Relaxed structures from a DFT study of interstitial N at the Σ3 (112)[1-10] symmetric tilt grain boundary in CsCl-type RuAl

They can include metastable forms and reference structures, such as a clean host or a free molecule. Learned potentials proposed many of the starting structures, and made any amorphous part.

A bicrystal and its third vector (Al88NRu88), relaxed in r2SCAN:
177
Lattice="8.4373 5.1668 0 -8.4373 5.1668 0 0 0 27.1253" pbc="T T T"
Al 1.054 0.95 0
Ru -3.164 3.514 0
Ru 1.054 3.513 0
Ru 5.272 3.514 0
Al -3.163 6.116 0
Al 1.054 6.116 0
Al 5.271 6.116 0
Ru 1.054 8.681 0
Ru -5.273 5.132 1.255
Ru -1.055 5.132 1.256
Ru 3.163 5.132 1.256
Ru 7.381 5.132 1.255
Al -1.055 2.57 1.364
Al 3.163 2.57 1.364
Al -1.056 7.735 1.362
Al 3.164 7.735 1.362
Ru 1.054 1.678 2.455
Al -3.165 4.267 2.518
Al 1.054 4.267 2.519
Al 5.272 4.267 2.518
Ru -3.165 6.845 2.456
Ru 1.054 6.845 2.455
Ru 5.273 6.845 2.456
Al 1.054 9.433 2.516
Al -1.056 0.876 3.746
Ru -5.275 3.452 3.736
Ru -1.056 3.453 3.739
Ru 3.164 3.453 3.739
Al -5.272 6.042 3.746
Al -1.054 6.042 3.747
Al 3.163 6.042 3.746
Ru -1.055 8.619 3.736
Al -3.168 2.571 4.923
Al 1.054 2.571 4.919
Ru -7.383 5.163 4.927
Ru -3.164 5.162 4.931
Ru 1.055 5.162 4.934
Ru 5.273 5.163 4.931
Al -3.163 7.738 4.923
Al 1.054 7.737 4.92
Ru -1.057 1.74 6.167
Al -5.273 4.321 6.163
Al -1.056 4.323 6.173
Al 3.165 4.323 6.173
Ru -5.273 6.906 6.167
Ru -1.054 6.903 6.171
Ru 3.161 6.903 6.171
Al -1.055 9.488 6.163
Al 1.054 0.847 7.353
Ru -3.168 3.434 7.37
Ru 1.055 3.433 7.364
Ru 5.277 3.434 7.369
Al -3.163 6.018 7.364
Al 1.053 6.013 7.375
Al 5.27 6.018 7.364
Ru 1.054 8.596 7.361
Al -1.06 2.603 8.613
Al 3.169 2.603 8.613
Ru -5.274 5.176 8.588
Ru -1.062 5.174 8.609
Ru 3.169 5.174 8.61
Ru 7.381 5.176 8.588
Al -1.048 7.766 8.619
Al 3.157 7.766 8.619
Ru 1.054 1.721 9.778
Al -3.177 4.302 9.794
Al 1.054 4.316 9.779
Al 5.284 4.302 9.794
Ru -3.157 6.892 9.799
Ru 1.054 6.886 9.81
Ru 5.266 6.892 9.799
Al 1.054 9.464 9.765
Al -1.075 0.91 10.983
Al -5.253 6.076 10.983
Al -1.06 6.072 11.033
Al 3.169 6.071 11.034
Ru -5.281 3.494 11.087
Ru -1.08 3.497 11.089
Ru 3.188 3.497 11.089
Ru -1.048 8.661 11.087
Al 1.054 2.728 12.037
Al -3.169 2.587 12.19
Ru -7.383 5.199 12.221
Al -3.16 7.754 12.189
Al 1.054 7.762 12.202
Ru -3.188 5.202 12.297
Ru 1.054 5.216 12.301
Ru 5.297 5.202 12.297
N 1.054 1.505 13.561
Ru -1.017 1.608 13.561
Al -5.28 4.176 13.561
Al -1.081 4.242 13.562
Al 3.189 4.242 13.561
Ru -5.312 6.775 13.562
Ru -1.061 6.822 13.562
Ru 3.169 6.822 13.562
Al -1.049 9.343 13.562
Ru -3.189 5.203 14.827
Ru 1.054 5.217 14.823
Ru 5.296 5.203 14.827
Al -3.169 2.588 14.933
Ru -7.384 5.201 14.903
Al -3.16 7.755 14.933
Al 1.054 7.763 14.921
Al 1.054 2.729 15.086
Ru -5.281 3.496 16.035
Ru -1.079 3.498 16.034
Ru 3.188 3.498 16.033
Ru -1.048 8.662 16.035
Al -1.076 0.911 16.141
Al -5.254 6.078 16.141
Al -1.061 6.072 16.09
Al 3.168 6.073 16.091
Ru 1.054 1.722 17.345
Al -3.176 4.304 17.33
Al 1.055 4.317 17.345
Al 5.285 4.303 17.33
Ru -3.157 6.893 17.324
Ru 1.054 6.887 17.314
Ru 5.265 6.893 17.324
Al 1.055 9.465 17.359
Al -1.061 2.604 18.511
Al 3.168 2.604 18.511
Ru -5.273 5.178 18.535
Ru -1.061 5.175 18.514
Ru 3.171 5.175 18.514
Ru 7.382 5.178 18.535
Al -1.049 7.767 18.504
Al 3.156 7.767 18.505
Al 1.055 6.014 19.749
Al 1.055 0.848 19.772
Ru -3.169 3.435 19.754
Ru 1.053 3.433 19.759
Ru 5.276 3.435 19.754
Al -3.161 6.018 19.76
Al 5.271 6.018 19.76
Ru 1.054 8.598 19.762
Ru -1.056 1.74 20.958
Al -5.274 4.322 20.961
Al -1.057 4.324 20.951
Al 3.164 4.324 20.951
Ru -5.272 6.907 20.958
Ru -1.052 6.904 20.954
Ru 3.162 6.904 20.954
Al -1.056 9.488 20.961
Al -3.167 2.571 22.202
Al 1.055 2.571 22.206
Ru -7.384 5.163 22.198
Ru -3.164 5.162 22.193
Ru 1.053 5.162 22.191
Ru 5.272 5.162 22.193
Al -3.161 7.738 22.202
Al 1.055 7.737 22.205
Al -1.057 0.875 23.379
Ru -5.274 3.452 23.39
Ru -1.056 3.453 23.386
Ru 3.164 3.453 23.386
Al -5.273 6.042 23.379
Al -1.055 6.042 23.378
Al 3.163 6.042 23.378
Ru -1.054 8.619 23.39
Al -3.164 4.266 24.607
Al 1.054 4.266 24.606
Al 5.273 4.266 24.607
Al 1.054 9.433 24.609
Ru 1.054 1.677 24.671
Ru -3.165 6.844 24.67
Ru 1.054 6.844 24.671
Ru 5.273 6.844 24.67
Al -1.055 2.57 25.762
Al 3.163 2.57 25.762
Al -1.056 7.735 25.763
Al 3.164 7.735 25.763
Ru -5.273 5.132 25.871
Ru -1.055 5.132 25.869
Ru 3.163 5.132 25.869
Ru 7.381 5.132 25.87

A bicrystal and its third vector (Al44NRu44), relaxed in r2SCAN:
89
Lattice="4.2186 5.1668 0 -4.2186 5.1668 0 0 0.0002 27.1822" pbc="T T T"
Ru 1.055 3.515 0.001
Al -3.164 6.118 0.001
Al 1.055 6.118 0.001
Ru 1.055 8.682 0.001
Ru -1.054 5.134 1.256
Ru 3.164 5.134 1.257
Al -1.055 2.571 1.363
Al -1.054 7.738 1.363
Ru 1.055 1.68 2.457
Al -3.164 4.268 2.516
Al 1.055 4.268 2.519
Ru 1.055 6.846 2.457
Ru -1.055 3.454 3.739
Al -1.055 6.044 3.747
Al 3.164 6.044 3.747
Ru -1.054 8.621 3.739
Al 1.055 2.572 4.922
Ru -3.164 5.163 4.929
Ru 1.055 5.162 4.932
Al 1.055 7.736 4.921
Ru -1.054 1.74 6.172
Al -1.054 4.323 6.169
Al 3.164 4.323 6.169
Ru -1.056 6.906 6.172
Ru 1.055 3.43 7.372
Al -3.164 6.009 7.361
Al 1.055 6.014 7.366
Ru 1.055 8.593 7.364
Al -1.054 2.599 8.623
Ru -1.053 5.171 8.598
Ru 3.162 5.171 8.598
Al -1.056 7.766 8.623
Ru 1.055 1.716 9.793
Al -3.164 4.305 9.767
Al 1.055 4.31 9.797
Ru 1.055 6.891 9.799
Al -1.031 6.07 11.003
Al 3.14 6.07 11.003
Ru -1.089 3.49 11.1
Ru -1.021 8.657 11.1
Al 1.055 2.714 12.051
Al 1.054 7.734 12.223
Ru -3.164 5.185 12.252
Ru 1.055 5.209 12.306
N 1.055 1.493 13.592
Ru -1.013 1.601 13.592
Al -1.032 4.19 13.592
Al 3.142 4.19 13.592
Ru -1.096 6.768 13.592
Ru -3.164 5.185 14.933
Ru 1.055 5.209 14.879
Al 1.054 7.734 14.961
Al 1.055 2.714 15.134
Ru -1.089 3.491 16.085
Ru -1.021 8.658 16.085
Al -1.031 6.07 16.182
Al 3.14 6.07 16.182
Ru 1.055 1.716 17.392
Al -3.164 4.305 17.418
Al 1.055 4.311 17.388
Ru 1.055 6.891 17.385
Al -1.053 2.599 18.562
Ru -1.052 5.171 18.587
Ru 3.162 5.171 18.587
Al -1.056 7.766 18.562
Ru 1.055 3.431 19.812
Al -3.164 6.009 19.824
Al 1.055 6.014 19.819
Ru 1.055 8.594 19.821
Ru -1.054 1.74 21.013
Al -1.054 4.323 21.016
Al 3.164 4.323 21.016
Ru -1.056 6.907 21.013
Al 1.055 2.572 22.263
Ru -3.164 5.163 22.256
Ru 1.055 5.163 22.253
Al 1.055 7.736 22.264
Ru -1.055 3.454 23.446
Al -1.055 6.044 23.438
Al 3.164 6.044 23.438
Ru -1.054 8.621 23.446
Ru 1.055 1.68 24.728
Al -3.164 4.269 24.668
Al 1.055 4.268 24.666
Ru 1.055 6.847 24.728
Al -1.055 2.571 25.822
Al -1.054 7.738 25.822
Ru -1.054 5.134 25.928
Ru 3.164 5.134 25.928

A bicrystal and its third vector (Al22NRu22), relaxed in r2SCAN:
45
Lattice="4.2186 0 0 0 5.1668 0.0001 0 0.0005 27.3128" pbc="T T T"
Al 1.055 0.952 0
Ru 1.055 3.518 0
Ru 3.164 5.138 1.258
Al 3.164 2.575 1.36
Ru 1.055 1.683 2.457
Al 1.055 4.271 2.512
Al 3.164 0.884 3.746
Ru 3.164 3.46 3.737
Al 1.055 2.571 4.919
Ru 1.055 5.163 4.928
Ru 3.164 1.739 6.172
Al 3.164 4.323 6.165
Al 1.055 0.844 7.364
Ru 1.055 3.427 7.364
Ru 3.164 0.001 8.591
Al 3.164 2.6 8.626
Ru 1.055 1.731 9.803
Al 1.055 4.318 9.783
Al 3.164 0.899 10.964
Ru 3.164 3.484 11.127
Al 1.055 2.683 12.09
Ru 1.055 0.038 12.303
N 1.056 1.506 13.656
Ru 3.164 1.549 13.656
Al 3.164 4.149 13.656
Ru 1.055 0.038 15.01
Al 1.055 2.683 15.223
Ru 3.164 3.484 16.186
Al 3.164 0.899 16.349
Ru 1.055 1.731 17.509
Al 1.055 4.318 17.53
Ru 3.164 0.001 18.722
Al 3.164 2.6 18.687
Al 1.055 0.844 19.948
Ru 1.055 3.426 19.949
Ru 3.164 1.738 21.141
Al 3.164 4.323 21.148
Al 1.055 2.571 22.393
Ru 1.055 5.163 22.385
Al 3.164 0.883 23.567
Ru 3.164 3.46 23.576
Al 1.055 4.271 24.8
Ru 1.055 1.683 24.856
Al 3.164 2.575 25.953
Ru 3.164 5.138 26.055
